Relaxed structures: amorphous SiO2/HfO2 with an oxide layer of 75% Sm and 25% Dy

Each slab has the added oxide between SiO2 below and HfO2 above. Learned potentials melted, quenched and relaxed it. DFT then relaxed only its middle, for up to 12 steps.

A slab (Dy2Hf24O108Si24Sm6), relaxed in r2SCAN:
164
Lattice="10.5 0 0 0 10.5 0 0 0 29" pbc="T T F"
O 8.869 8.301 5.119
O 10.175 5.834 5.24
O 0.759 0.532 5.377
O 0.396 3.266 5.422
O 6.502 7.397 5.366
O 6.655 10.052 5.369
O 6.299 2.237 5.506
O 8.28 4 5.521
O 0.887 8.255 5.681
Si 10.03 7.358 5.807
Si 7.415 8.677 5.763
Si 9.808 4.388 5.915
O 5.803 4.938 5.918
Si 6.811 3.659 6.112
Si 0.844 1.93 6.227
Si 6.358 0.833 6.35
Si 0.954 9.727 6.362
Si 6.037 6.415 6.561
O 2.39 1.992 6.79
O 2.43 9.941 7.03
O 4.859 0.7 7.066
O 7.738 0.859 7.249
O 4.779 7.23 7.203
O 10.222 1.77 7.427
O 9.678 7.114 7.37
O 7.6 8.695 7.406
O 10.159 9.803 7.384
Si 3.263 0.778 7.501
O 9.866 4.404 7.53
O 6.827 3.411 7.709
O 7.197 6.24 7.72
Si 9.21 0.554 7.896
Si 8.287 7.394 8.138
O 2.878 5.903 8.271
O 4.265 3.652 8.528
Si 3.914 7.117 8.546
Si 5.847 3.285 8.984
O 3.035 8.407 9.024
O 3.41 0.594 9.121
O 1.538 3.872 9.138
Si 10.39 4.206 9.114
Si 3.011 4.518 9.129
O 9.122 0.197 9.498
O 5.034 6.923 9.7
O 8.311 7.436 9.728
O 5.985 1.944 9.8
Si 2.66 9.781 9.79
O 1.167 10.402 9.837
O 6.287 4.542 9.943
O 10.252 5.667 9.875
O 9.636 3.139 10.052
O 0.105 8.27 10.316
Si 10.254 9.857 10.395
O 3.681 4.967 10.616
Si 5.256 5.586 10.559
Si 9.649 6.981 10.563
O 3.237 9.729 11.285
Sm 4.872 1.056 11.549
Dy 9.029 1.928 11.769
O 9.784 10.241 11.884
O 5.695 5.921 12.043
O 9.255 6.983 12.115
O 6.982 1.069 12.534
O 4.149 2.858 12.675
O 1.535 5.143 12.942
Si 3.16 9.367 12.981
Sm 3.651 5.658 13.093
O 3.255 7.783 13.133
Sm 7.644 5.797 13.237
O 7.636 3.321 13.415
O 4.384 10.299 13.374
O 1.681 9.907 13.486
O 10.297 2 13.58
Dy 10.073 8.671 13.693
Si 6.945 1.904 13.916
O 9.6 5.031 14.039
Si 0.642 5.45 14.208
Si 4.06 2.713 14.283
Hf 1.024 1.022 14.732
O 5.502 1.996 14.728
O 0.769 7.059 14.687
O 8.28 7.563 14.683
O 2.807 1.915 14.841
O 4.218 4.265 14.869
O 6.037 6.336 14.907
O 7.798 1.349 15.18
Sm 9.186 3.321 15.391
O 10.363 9.955 15.409
O 1.18 4.799 15.622
Si 7.08 7.325 15.78
O 7.171 3.617 16.287
O 0.422 2.182 16.354
Hf 5.546 4.788 16.404
O 6.642 8.717 16.429
Hf 1.763 6.782 16.508
O 3.052 8.252 16.632
Hf 6.497 1.784 16.868
O 7.352 6.213 16.983
O 4.907 3.018 17.251
O 9.528 4.619 17.54
Sm 10.081 9.528 17.59
O 8.145 0.445 17.741
Hf 0.794 3.645 17.71
O 4.588 5.893 17.67
O 5.183 0.317 17.798
O 1.904 5.35 17.941
O 0.547 7.487 17.87
O 1.662 10.351 17.969
Hf 3.511 9.403 18.201
Hf 6.855 9.352 18.364
O 8.411 8.056 18.625
O 6.916 2.478 18.838
O 2.343 2.684 18.796
Hf 8.475 6.015 18.76
O 5.258 8.397 18.977
O 10.243 2.446 19.091
Sm 4.581 2.164 19.364
O 2.908 7.894 19.413
Hf 1.367 1.117 19.53
Hf 8.455 1.458 19.549
Hf 4.814 6.525 19.499
Hf 1.516 6.469 19.572
O 6.712 5.621 19.767
O 10.113 0.024 19.903
O 3.251 0.276 19.945
O 10.187 5.605 19.943
O 6.969 0.023 20.041
O 3.223 5.367 20.096
O 1.458 1.373 21.642
O 4.961 1.368 21.641
O 8.466 1.372 21.646
O 8.469 6.621 21.65
O 1.461 6.623 21.654
O 4.963 6.619 21.651
O 1.465 4.096 21.85
O 4.961 4.092 21.84
O 8.466 4.095 21.845
O 1.465 9.343 21.842
O 4.966 9.341 21.836
O 8.47 9.344 21.84
Hf 3.214 5.21 22.137
Hf 6.714 5.209 22.131
Hf 10.215 5.212 22.138
Hf 3.216 10.458 22.122
Hf 6.717 10.459 22.125
Hf 10.217 10.463 22.128
Hf 1.463 2.621 23.232
Hf 4.962 2.621 23.227
Hf 8.464 2.623 23.232
Hf 1.466 7.877 23.237
Hf 4.967 7.875 23.232
Hf 8.468 7.875 23.232
O 3.211 1.327 23.593
O 6.713 1.328 23.598
O 10.213 1.33 23.602
O 3.216 6.582 23.608
O 6.719 6.579 23.602
O 10.215 6.582 23.612
O 3.215 3.769 23.665
O 6.71 3.769 23.655
O 10.213 3.772 23.664
O 3.219 9.024 23.655
O 6.717 9.021 23.653
O 10.217 9.026 23.66

A slab (Dy2Hf24O108Si24Sm6), relaxed in r2SCAN:
164
Lattice="10.5 0 0 0 10.5 0 0 0 29" pbc="T T F"
O 4.819 0.511 5.156
O 2.461 5.691 5.319
O 5.513 8.206 5.308
O 1.726 8.403 5.423
O 7.354 10.024 5.423
O 10.147 10.12 5.396
O 2.208 0.648 5.484
O 3.628 3.132 5.51
O 5.112 5.533 5.496
O 7.657 6.452 5.461
O 10.402 6.494 5.689
Si 3.611 1.467 5.832
Si 5.764 9.775 5.751
Si 3.704 4.766 5.922
Si 6.106 6.777 5.899
Si 1.202 9.896 5.902
Si 1.471 6.856 5.957
Si 8.765 9.824 6.24
Si 8.962 6.721 6.431
O 8.879 8.307 6.836
O 8.666 0.412 7.43
O 3.866 1.414 7.433
O 5.441 9.821 7.358
O 3.632 4.993 7.543
O 6.324 6.992 7.505
O 1.096 9.805 7.507
O 8.414 3.063 7.578
O 1.766 6.825 7.566
O 8.94 5.704 7.711
Si 5.03 0.634 8.249
Si 7.987 1.631 8.227
O 6.371 1.542 8.3
Si 3.048 6.274 8.387
Si 8.961 4.293 8.508
O 4.09 7.516 8.586
O 0.309 1.424 8.67
O 0.04 3.918 8.868
Si 5.651 7.224 8.966
Si 0.737 10.396 8.956
Si 0.751 2.663 9.638
O 4.453 0.626 9.726
O 10.092 9.544 9.724
O 8.304 1.635 9.818
O 2.413 2.534 9.772
O 2.563 5.719 9.846
O 5.818 5.813 9.817
O 8.122 4.495 9.858
O 6.15 8.484 9.889
O 2.009 10.436 9.958
Si 3.025 1.138 10.359
Si 6.731 4.736 10.623
O 0.995 7.575 10.698
O 6.17 3.145 10.816
O 8.831 7.42 10.842
Si 10.105 8.368 10.842
Si 7.202 1.846 10.969
O 0.232 2.405 11.109
Si 1.712 6.188 11.158
O 6.565 0.349 11.31
Si 5.863 9.295 11.277
O 4.288 9.267 11.606
O 0.602 5.173 11.866
O 3.347 1.156 11.959
O 6.98 5.213 12.148
O 7.996 2.195 12.346
O 9.97 9.029 12.415
O 2.612 6.455 12.487
O 6.662 8.707 12.57
Si 3.489 10.186 12.727
Sm 8.256 7.008 12.896
O 1.949 9.73 12.901
Dy 10.179 2.888 13.004
Sm 7.976 0.052 13.469
Si 0.487 9.799 13.544
O 10.225 0.753 13.62
Sm 6.582 3.528 13.731
Hf 1.288 5.677 13.818
O 4.326 10.081 14.062
O 1.167 3.763 14.313
O 10.042 6.517 14.259
O 6.554 1.366 14.555
O 8.579 3.771 14.675
O 8.019 8.627 14.774
Sm 5.705 8.617 15.037
O 0.419 9.123 14.979
O 5.957 6.236 15.171
O 2.461 5.839 15.438
O 3.651 1.964 15.83
O 5.658 3.742 15.777
Sm 9.651 7.753 16.102
Hf 5.48 1.605 16.281
Sm 2.141 3.379 16.341
Si 5.753 5.22 16.405
Hf 8.798 3.786 16.685
O 4.472 8.047 16.791
O 5.714 10.175 16.84
O 10.038 5.491 17.002
Hf 2.961 6.849 17.005
O 10.427 2.618 17.069
O 7.484 2.297 17.218
O 7.156 5.217 17.298
O 4.517 5.407 17.443
O 1.453 8.129 17.525
O 7.416 8.493 17.895
O 2.057 5.206 18.157
O 2.115 1.854 18.262
O 5.208 1.797 18.385
Hf 5.463 8.913 18.392
Hf 0.182 1.891 18.924
O 8.96 3.989 18.899
Hf 0.038 5.395 18.949
O 8.963 0.818 19.067
Hf 7.143 1.847 19.131
O 3.669 7.404 19.104
O 3.755 10.039 19.212
Hf 7.408 5.462 19.334
Hf 2.117 8.799 19.318
O 9.037 6.704 19.378
Hf 3.575 1.632 19.49
Dy 8.53 9.124 19.533
Hf 3.378 5.389 19.637
O 6.19 6.984 19.848
O 0.903 10.443 19.787
O 6.506 10.383 19.78
O 0.769 3.59 19.881
O 3.853 3.562 19.882
O 6.534 3.636 19.894
O 1.159 6.969 19.918
O 2.328 1.776 21.463
O 7.581 1.776 21.481
O 2.324 5.274 21.462
O 7.576 5.279 21.48
O 2.33 8.789 21.464
O 7.585 8.786 21.481
O 5.055 1.778 21.673
O 10.299 1.776 21.667
O 5.051 5.28 21.667
O 10.296 5.275 21.663
O 5.056 8.781 21.672
O 10.302 8.778 21.669
Hf 0.916 0.028 21.949
Hf 0.912 3.526 21.947
Hf 0.911 7.027 21.945
Hf 6.17 0.029 21.966
Hf 6.166 3.528 21.963
Hf 6.165 7.029 21.964
Hf 3.575 1.777 23.054
Hf 8.833 1.773 23.064
Hf 3.574 5.277 23.051
Hf 8.83 5.274 23.063
Hf 3.578 8.781 23.052
Hf 8.835 8.776 23.064
O 2.285 0.033 23.424
O 7.539 0.028 23.442
O 2.281 3.529 23.42
O 7.535 3.527 23.437
O 2.282 7.03 23.414
O 7.536 7.029 23.437
O 4.725 0.028 23.486
O 9.982 0.025 23.484
O 4.721 3.531 23.481
O 9.978 3.525 23.481
O 4.721 7.028 23.482
O 9.978 7.022 23.479

A slab (Dy2Hf24O108Si24Sm6), relaxed in r2SCAN:
164
Lattice="10.5 0 0 0 10.5 0 0 0 29" pbc="T T F"
O 3.032 5.545 5.192
O 1.016 7.548 5.226
O 3.666 2.724 5.269
O 10.329 9.98 5.417
O 8.821 7.913 5.493
O 6.169 8.656 5.617
O 4.324 0.111 5.653
O 1.853 0.997 5.8
O 9.912 2.078 5.913
O 6.963 6.157 5.857
Si 2.386 6.914 5.874
O 3.54 8.05 5.854
Si 10.304 8.427 5.895
Si 3.625 4.202 5.958
Si 3.38 1.358 6.12
Si 0.332 0.782 6.235
Si 7.364 7.682 6.16
Si 4.714 9.126 6.198
O 7.902 3.769 6.345
O 5.187 4.408 6.325
O 10.488 4.592 6.637
Si 6.7 4.818 6.703
Si 9.413 3.357 6.78
O 2.556 3.998 7.181
O 1.871 6.428 7.357
O 10.494 8.426 7.525
Si 1.29 4.928 7.593
O 3.558 1.579 7.727
O 0.295 0.471 7.839
O 7.48 7.823 7.76
O 4.841 9.188 7.799
O 9.469 2.91 8.341
O 6.757 5.049 8.314
Si 10.331 9.633 8.614
O 4.723 3.605 8.941
O 8.784 9.685 9.049
Si 4.174 2.078 9.14
O 0.952 4.459 9.098
Si 7.721 8.472 9.221
Si 4.942 9.758 9.269
O 5.267 0.857 9.439
Si 5.62 4.884 9.448
Si 10.169 3.605 9.637
O 4.699 6.224 9.729
O 0.882 9.277 9.775
O 6.32 9.091 9.874
O 3.577 9.37 10.022
O 8.299 7.443 10.308
O 9.289 4.707 10.435
O 3.245 2 10.479
O 2.404 7.151 10.638
Si 2.147 8.783 10.622
O 10.423 2.406 10.698
O 6.3 4.624 10.905
O 8.205 0.921 11.101
Si 3.803 6.474 11.107
Si 9.323 1.798 11.777
O 3.86 4.986 11.812
Si 8.575 7.537 11.933
Si 3.769 1.827 12.039
O 5.208 2.648 12.097
Si 5.304 4.264 12.142
Si 9.3 4.69 12.068
O 2.004 9.319 12.127
Sm 6.582 10.445 12.128
O 4.391 7.451 12.311
O 4.253 0.305 12.389
O 8.572 3.209 12.434
O 9.919 8.222 12.384
O 8.362 5.977 12.536
O 7.301 8.316 12.575
O 0.173 4.619 12.826
O 10.18 1.113 12.968
O 2.866 2.446 13.173
Hf 3.631 9.07 13.364
O 5.81 4.753 13.607
O 7.16 1.101 13.856
Dy 0.143 9.557 13.953
Sm 0.91 2.819 14.06
Dy 6.25 7.029 14.063
O 5.418 9.144 14.283
Sm 7.479 3.111 14.577
O 2.282 8.824 14.732
O 1.838 4.985 14.904
O 8.856 9.584 15.347
O 0.927 0.71 15.39
O 9.575 3.725 15.511
Sm 3.902 4.33 15.457
O 10.163 7.218 15.457
O 4.694 6.62 15.692
Sm 6.791 10.468 15.691
O 5.548 2.77 15.828
Hf 0.314 5.403 15.931
O 7.245 7.308 16.021
O 2.261 2.718 16.189
O 7.816 1.879 16.484
Si 1.575 1.378 16.699
Hf 9.037 8.21 16.781
Sm 2.316 8.297 16.907
Hf 5.576 7.598 17.238
O 4.565 9.344 17.247
O 1.268 6.416 17.512
Hf 9.196 2.906 17.589
O 0.272 4.189 17.634
O 4.441 4.225 17.634
O 7.618 4.33 17.56
O 0.273 9.087 17.63
O 2.458 0.414 17.705
O 7.422 9.321 17.672
O 0.283 1.512 17.849
Hf 6.071 2.958 17.764
O 3.763 7.059 18.244
O 5.472 1.207 18.543
O 9.188 6.675 18.505
O 8.002 1.947 18.943
O 6.122 6.595 18.86
Hf 4.143 10.3 18.974
Hf 0.535 5.455 19.108
Hf 0.606 10.363 19.071
Hf 4.2 5.405 19.201
Hf 7.731 5.491 19.219
Hf 7.449 0.088 19.252
O 5.923 4.149 19.694
O 9.368 4.254 19.705
O 2.342 4.64 19.674
O 2.334 9.443 19.684
O 9.289 9.782 19.713
O 5.782 9.435 19.754
O 0.582 0.222 21.342
O 4.089 0.224 21.337
O 7.592 0.218 21.346
O 0.578 5.469 21.342
O 4.088 5.469 21.338
O 7.584 5.468 21.342
O 0.583 2.945 21.53
O 4.085 2.947 21.531
O 7.583 2.94 21.531
O 0.587 8.197 21.533
O 4.091 8.199 21.521
O 7.593 8.194 21.533
Hf 2.333 4.065 21.823
Hf 5.837 4.065 21.825
Hf 9.332 4.064 21.823
Hf 2.34 9.316 21.82
Hf 5.843 9.316 21.82
Hf 9.339 9.317 21.831
Hf 0.585 1.48 22.922
Hf 4.087 1.482 22.92
Hf 7.585 1.48 22.926
Hf 0.584 6.731 22.922
Hf 4.086 6.734 22.915
Hf 7.586 6.729 22.924
O 2.341 0.192 23.287
O 5.837 0.193 23.289
O 9.34 0.191 23.302
O 2.334 5.444 23.288
O 5.837 5.443 23.294
O 9.334 5.44 23.294
O 2.34 7.883 23.345
O 5.834 7.884 23.345
O 2.334 2.633 23.351
O 5.834 2.634 23.355
O 9.333 2.632 23.351
O 9.336 7.882 23.358

A slab (Dy2Hf24O108Si24Sm6), relaxed in r2SCAN:
164
Lattice="10.5 0 0 0 10.5 0 0 0 29" pbc="T T F"
O 9.397 2.346 5.064
O 0.727 4.237 5.098
O 8.346 4.826 5.071
O 1.41 1.772 5.534
Si 9.644 3.925 5.466
O 10.32 10.194 5.555
O 3.377 3.662 5.741
O 6.551 6.678 5.678
Si 10.37 1.303 5.85
Si 1.814 3.294 5.944
O 2.364 9.515 6.059
Si 7.235 5.285 6.188
O 6.019 4.172 6.333
O 4.699 8.564 6.283
Si 0.819 9.331 6.51
O 4.219 6.012 6.602
Si 4.443 4.417 6.725
Si 5.361 7.169 6.67
O 0.429 7.787 6.838
O 9.6 4.135 7.053
Si 3.451 9.07 7.187
O 9.992 1.498 7.432
O 1.483 3.366 7.542
O 7.773 5.666 7.697
O 2.749 7.837 8.025
O 0.869 9.965 8.01
O 4.112 3.984 8.25
Si 0.24 4.218 8.171
Si 1.226 7.245 8.187
O 5.928 7.349 8.197
O 4.053 10.207 8.19
O 0.948 5.666 8.283
Si 10.428 0.563 8.685
O 5.451 1.863 8.926
Si 7.208 6.631 8.875
O 6.603 9.963 8.996
Si 5.223 0.263 9.183
O 8.208 7.849 9.231
O 9.145 10.338 9.309
Si 4.411 2.99 9.449
O 10.226 3.849 9.633
O 0.704 7.71 9.646
Si 7.933 9.376 9.722
O 0.602 1.445 9.847
O 3.069 2.234 9.958
O 6.846 5.779 10.232
O 4.817 0.198 10.741
Si 10.404 2.684 10.726
O 4.94 3.922 10.705
O 1.919 5.662 10.998
Si 1.05 7.023 11.108
Si 2.292 1.581 11.247
Si 5.715 5.33 11.321
O 7.732 9.364 11.331
O 9.058 2.317 11.415
O 1.932 0.043 11.532
O 4.495 6.35 11.58
O 1.246 2.803 11.716
O 10.175 6.535 11.825
O 1.849 8.158 11.975
Si 4.81 0.743 12.277
Sm 3.048 4.459 12.335
O 10.207 9.104 12.257
O 3.508 1.807 12.402
Si 8.649 9.047 12.642
Si 1.193 9.634 12.736
O 6.119 4.795 12.831
Sm 7.653 3.057 12.897
O 6.071 1.429 12.975
Dy 3.852 7.879 13.062
O 4.55 9.929 13.133
O 8.259 7.531 13.172
Si 9.453 6.383 13.258
O 8.988 4.846 13.438
O 0.578 0.424 13.67
O 8.343 10.102 13.808
O 2.172 9.151 14.068
O 2.904 6.098 14.208
O 2.716 3.529 14.426
O 10.305 6.669 14.621
O 5.464 7.936 14.678
O 8.555 2.369 14.76
Sm 6.179 10.047 14.838
Sm 2.341 1.222 15.054
Hf 9.63 0.745 15.205
Si 2.861 4.861 15.35
Dy 9.848 4.094 15.434
Sm 5.984 5.98 15.492
O 0.458 2.211 15.629
Sm 1.312 7.846 15.671
O 4.41 0.472 15.938
O 7.893 4.997 16.137
O 4.213 4.893 16.213
O 1.467 5.036 16.233
O 0.843 10.072 16.287
O 7.966 10.498 16.287
O 6.525 6.698 17.691
O 2.17 7.075 17.696
O 2.621 1.61 17.79
O 9.833 4.203 17.8
Hf 4.46 0.41 17.889
O 9.668 1.439 17.938
O 9.792 6.754 17.907
O 6.229 1.573 17.964
Hf 8.141 5.492 18.038
O 9.648 9.505 18.136
Hf 0.922 5.505 18.19
O 5.875 9.469 18.216
Hf 0.924 0.087 18.291
Hf 7.882 0.119 18.299
O 2.961 9.617 18.393
O 4.435 3.828 19.238
O 7.768 3.918 19.246
Hf 9.713 2.764 19.362
O 1.226 3.939 19.396
Hf 6.27 7.826 19.355
Hf 2.81 2.714 19.483
Hf 6.106 2.793 19.508
Hf 2.601 7.973 19.464
Hf 9.655 8.092 19.522
O 7.857 9.117 19.73
O 0.924 9.161 19.774
O 4.426 1.315 19.92
O 0.909 1.45 19.917
O 7.999 1.462 19.944
O 7.986 6.613 19.902
O 4.43 7.126 19.886
O 0.964 6.617 19.955
O 2.698 2.586 21.585
O 6.198 2.588 21.585
O 9.692 2.59 21.587
O 2.697 7.838 21.597
O 6.198 7.84 21.598
O 9.69 7.841 21.599
O 2.699 0.059 21.782
O 6.2 0.06 21.785
O 9.699 0.062 21.785
O 2.7 5.313 21.788
O 6.201 5.313 21.79
O 9.7 5.315 21.793
Hf 0.949 1.175 22.068
Hf 4.451 1.174 22.068
Hf 7.949 1.178 22.071
Hf 0.949 6.427 22.082
Hf 4.451 6.426 22.082
Hf 7.949 6.431 22.085
Hf 2.7 3.837 23.171
Hf 6.201 3.837 23.173
Hf 9.7 3.839 23.174
Hf 2.699 9.093 23.177
Hf 6.199 9.092 23.18
Hf 9.698 9.094 23.181
O 0.948 2.545 23.539
O 4.449 2.544 23.54
O 7.948 2.545 23.545
O 0.953 4.985 23.605
O 4.45 4.984 23.604
O 7.951 4.986 23.606
O 0.946 7.798 23.552
O 4.448 7.797 23.554
O 7.947 7.798 23.56
O 0.95 10.24 23.599
O 4.448 10.24 23.6
O 7.949 10.242 23.602

A slab (Dy2Hf24O108Si24Sm6), relaxed in r2SCAN:
164
Lattice="10.5 0 0 0 10.5 0 0 0 29" pbc="T T F"
O 9.19 0.723 5.048
O 6.332 1.3 5.027
O 3.861 0.31 5.19
O 1.359 10.039 5.274
O 3.289 8.157 5.454
O 3.444 5.372 5.606
Si 7.74 1.018 5.801
Si 2.856 9.693 5.836
Si 10.483 0.13 5.919
Si 4.929 1.329 5.881
O 4.402 2.863 5.961
Si 3.821 6.833 6.233
O 5.456 6.79 6.25
O 7.414 4.981 6.52
O 1.947 3.514 6.606
Si 3.469 4.04 6.556
O 8.003 7.577 6.616
O 7.447 10.14 6.583
O 0.426 1.409 6.789
O 7.867 2.301 6.788
O 9.841 3.925 6.754
O 9.927 9.384 6.792
Si 6.879 6.454 6.945
Si 0.567 2.962 7.18
Si 8.284 3.799 7.216
Si 8.409 9.022 7.221
O 5.157 0.792 7.414
O 3.045 9.826 7.466
O 3.082 6.84 7.711
O 3.98 4.497 8.061
O 5.314 8.679 8.234
Si 4.472 10.071 8.24
O 6.716 6.516 8.564
O 0.556 2.949 8.798
O 8.104 3.951 8.807
O 8.279 9.181 8.813
Si 3.353 5.743 8.9
Si 5.676 7.504 9.338
O 2.202 4.965 9.757
O 4.439 6.522 9.835
O 4.175 10.343 9.826
O 9.868 0.656 10.004
Si 0.943 3.979 10.002
O 0.01 8.61 10.037
Si 9.273 9.64 10.02
O 10.145 4.926 10.242
Si 8.656 4.242 10.286
O 6.186 8.227 10.672
O 8.891 2.821 11.029
O 7.626 5.214 11.024
Si 10.15 1.803 11.147
O 1.009 2.783 11.145
O 2.083 7.31 11.2
Si 1.093 8.522 11.245
O 1.904 9.989 11.277
Si 3.561 10.217 11.343
O 8.355 9.527 11.359
Si 7.097 8.668 11.942
O 3.659 1.155 12.095
O 4.005 9.04 12.387
Si 7.038 5.688 12.455
O 10.157 1.14 12.605
O 6.73 2.543 12.606
O 5.467 5.381 12.562
O 0.165 8.546 12.606
O 7.419 7.267 12.682
Dy 3.476 6.691 12.775
Sm 4.783 3.08 13.005
O 2.726 4.451 13.042
O 6.583 9.682 13.075
Sm 1.81 0.89 13.501
Sm 7.949 1.073 13.454
O 7.982 5.028 13.601
O 0.245 4.923 14.022
Si 0.599 8.223 14.123
Si 1.745 4.25 14.287
O 1.711 7.104 14.253
Si 9.234 4.658 14.514
Sm 4.901 9.483 14.605
O 4.396 7.194 14.728
O 1.327 2.73 14.755
O 1.176 9.626 14.784
O 8.978 3.093 14.893
O 3.628 0.915 14.954
O 6.309 1.159 15.23
O 5.01 3.704 15.194
O 9.862 7.957 15.185
O 9.112 0.456 15.528
O 2.441 4.946 15.591
O 9.058 5.463 15.924
Hf 4.38 5.735 16.182
O 6.341 5.877 16.28
Dy 7.774 7.455 16.308
O 6.417 9.178 16.263
Hf 4.49 2.073 16.375
Hf 10.316 2.248 16.379
Sm 7.145 3.819 16.369
Sm 0.768 6.099 16.547
Hf 10.461 9.627 16.544
Hf 7.402 0.426 16.802
O 0.828 0.767 17.102
O 6.187 2.047 17.536
O 8.668 2.074 17.5
O 0.344 3.823 17.468
O 8.675 9.323 17.515
O 4.256 3.975 17.591
O 3.946 6.943 17.665
O 0.601 8.093 17.677
O 3.651 1.447 18.081
O 7.58 4.239 18.529
O 7.642 7.166 18.483
O 1.498 5.818 18.74
O 7.304 0.36 18.997
Hf 4.063 2.917 19.245
Hf 7.633 2.323 19.382
Hf 0.495 4.186 19.442
Hf 7.735 8.99 19.393
Hf 4.344 7.267 19.578
Hf 0.652 7.411 19.608
Hf 7.562 5.685 19.816
O 9.713 5.79 19.831
O 5.582 5.775 19.905
O 2.296 3.436 20.043
O 5.826 8.55 20.035
O 5.893 2.983 20.131
O 9.384 3.082 20.1
O 2.475 8.12 20.081
O 9.505 8.603 20.133
O 0.644 1.852 21.728
O 4.14 1.853 21.729
O 7.643 1.852 21.729
O 0.644 7.103 21.732
O 4.141 7.102 21.733
O 7.64 7.104 21.733
O 0.641 4.373 21.921
O 4.142 4.374 21.925
O 7.643 4.374 21.923
O 0.642 9.623 21.923
O 4.145 9.626 21.922
O 7.641 9.624 21.926
Hf 2.391 3.256 22.213
Hf 5.892 3.257 22.213
Hf 9.392 3.256 22.213
Hf 2.393 8.506 22.216
Hf 5.891 8.505 22.219
Hf 9.392 8.506 22.217
Hf 0.643 0.591 23.309
Hf 4.144 0.591 23.311
Hf 7.643 0.589 23.312
Hf 0.642 5.839 23.311
Hf 4.141 5.84 23.314
Hf 7.642 5.84 23.312
O 2.391 1.88 23.686
O 5.893 1.874 23.68
O 9.392 1.876 23.682
O 2.389 4.689 23.74
O 5.893 4.685 23.742
O 9.393 4.686 23.74
O 2.392 7.13 23.689
O 5.889 7.125 23.688
O 9.392 7.127 23.686
O 2.393 9.94 23.739
O 5.891 9.934 23.747
O 9.393 9.936 23.744

A slab (Dy2Hf24O108Si24Sm6), relaxed in r2SCAN:
164
Lattice="10.5 0 0 0 10.5 0 0 0 29" pbc="T T F"
O 3.067 4.83 5.131
O 4.667 7.1 5.199
O 5.625 4.54 5.251
O 2.52 8.545 5.326
O 5.421 1.825 5.511
O 1.335 2.779 5.54
Si 4.436 5.567 5.645
O 4.965 9.688 5.643
O 0.708 10.421 5.583
O 0.04 7.7 5.66
O 9.241 5.176 5.771
Si 4.02 8.399 5.935
O 3.071 0.876 6.032
O 7.597 3.036 6.01
Si 1.106 8.886 6.043
Si 1.522 1.25 6.146
Si 5.995 3.208 6.115
Si 2.011 4.146 6.173
Si 4.64 0.647 6.277
Si 10.241 6.297 6.438
O 1.077 5.396 6.627
Si 8.636 4.002 6.74
O 4.352 5.691 7.265
O 9.753 3.099 7.481
O 2.792 3.655 7.526
O 5.402 3.393 7.64
O 3.855 8.33 7.565
O 1.115 1.322 7.691
O 1.316 8.785 7.67
O 5.012 0.699 7.861
O 7.817 4.798 7.897
O 9.558 6.74 7.858
Si 4.153 4.334 8.124
Si 10.461 2.067 8.499
Si 2.661 8.774 8.587
Si 8.626 5.834 8.826
O 9.462 0.877 8.957
O 3.094 10.145 9.285
Si 4.54 0.383 9.384
O 7.67 6.859 9.624
O 4.134 4.535 9.724
O 2.232 7.687 9.695
O 0.444 2.714 9.934
O 9.486 5.006 9.886
O 5.586 9.784 10.05
Si 9.572 0.051 10.346
O 4.394 1.657 10.314
O 8.241 9.645 10.315
Si 6.811 9.631 11.05
O 0.364 9.967 10.975
Si 4.505 5.241 11.138
O 6.088 5.586 11.187
Si 7.253 6.671 11.159
Si 2.144 7.184 11.229
O 0.898 6.063 11.326
Si 9.972 5.379 11.367
O 3.618 6.512 11.384
O 9.229 1.439 11.503
Si 0.096 2.5 11.518
O 6.821 8.116 11.8
O 8.632 6.198 12.016
O 6.861 0.301 12.174
Dy 3.568 1.985 12.223
O 9.998 3.933 12.156
O 1.305 1.982 12.385
O 4.19 4.285 12.431
O 1.978 8.128 12.444
Si 8.256 0.835 12.87
O 3.479 0.01 12.975
O 9.08 10.027 13.258
Sm 0.89 9.671 13.403
O 5.175 2.51 13.793
O 8.135 2.005 13.886
Si 5.041 4.121 13.91
O 6.357 5.045 13.92
Sm 8.177 8.03 14.039
Sm 8.464 4.153 14.389
O 10.291 7.713 14.434
Si 3.803 10.413 14.531
O 5.337 10.339 15.034
O 2.846 9.209 15.14
O 3.158 1.191 15.338
O 4.314 4.386 15.346
O 8.243 6.305 15.421
O 1.849 6.093 15.596
O 5.096 7.643 15.649
O 0.344 10.33 15.716
O 7.802 9.322 15.812
Sm 5.511 2.036 16.12
O 9.964 4.402 16.072
Hf 10.319 6.472 16.116
O 7.196 3.634 16.2
Hf 3.176 7.373 16.238
Dy 6.263 5.825 16.438
Hf 6.017 9.313 16.715
Hf 2.056 0.017 16.801
Sm 2.512 4.097 16.959
Hf 9.305 10.009 17.032
O 9.862 8.039 17.323
O 6.687 0.531 17.514
O 1.769 1.949 17.52
O 4.006 6.001 17.645
O 2.313 8.522 17.571
O 4.072 0.059 17.715
O 9.232 1.483 17.658
Hf 8.572 3.596 17.756
O 6.489 7.694 17.755
O 4.394 2.937 17.867
O 0.821 6.018 17.974
O 7.899 5.537 18.149
O 0.585 10.293 18.363
O 7.353 2.825 18.978
O 10.309 3.594 18.99
O 8.31 9.341 18.963
Hf 4.064 1.449 19.125
Hf 0.52 1.656 19.163
Sm 0.673 8.252 19.229
Hf 7.665 7.192 19.279
Hf 7.598 0.871 19.404
O 2.567 4.316 19.377
Hf 0.723 5.153 19.71
Hf 3.971 5.774 19.657
O 5.728 1.16 20.136
O 2.317 1.453 20.112
O 5.837 6.607 20.089
O 9.596 6.696 20.079
O 2.345 6.794 20.135
O 9.38 1.309 20.232
O 0.614 0.058 21.791
O 4.113 0.056 21.792
O 7.614 0.057 21.789
O 0.616 5.308 21.793
O 4.113 5.306 21.794
O 7.612 5.307 21.792
O 0.616 2.585 21.985
O 4.115 2.584 21.986
O 7.614 2.583 21.985
O 0.615 7.834 21.986
O 4.114 7.832 21.989
O 7.615 7.833 21.985
Hf 2.364 1.471 22.276
Hf 5.864 1.471 22.275
Hf 9.365 1.471 22.274
Hf 2.364 6.72 22.278
Hf 5.864 6.72 22.277
Hf 9.365 6.72 22.276
Hf 0.615 4.056 23.375
Hf 4.115 4.055 23.377
Hf 7.615 4.056 23.376
Hf 0.615 9.307 23.376
Hf 4.116 9.306 23.376
Hf 7.615 9.306 23.373
O 2.362 0.101 23.75
O 5.865 0.101 23.749
O 9.363 0.1 23.747
O 9.364 5.349 23.749
O 2.365 2.909 23.8
O 5.865 2.91 23.8
O 9.364 2.909 23.799
O 2.362 5.351 23.752
O 5.864 5.352 23.752
O 2.365 8.159 23.802
O 5.866 8.161 23.799
O 9.365 8.159 23.801
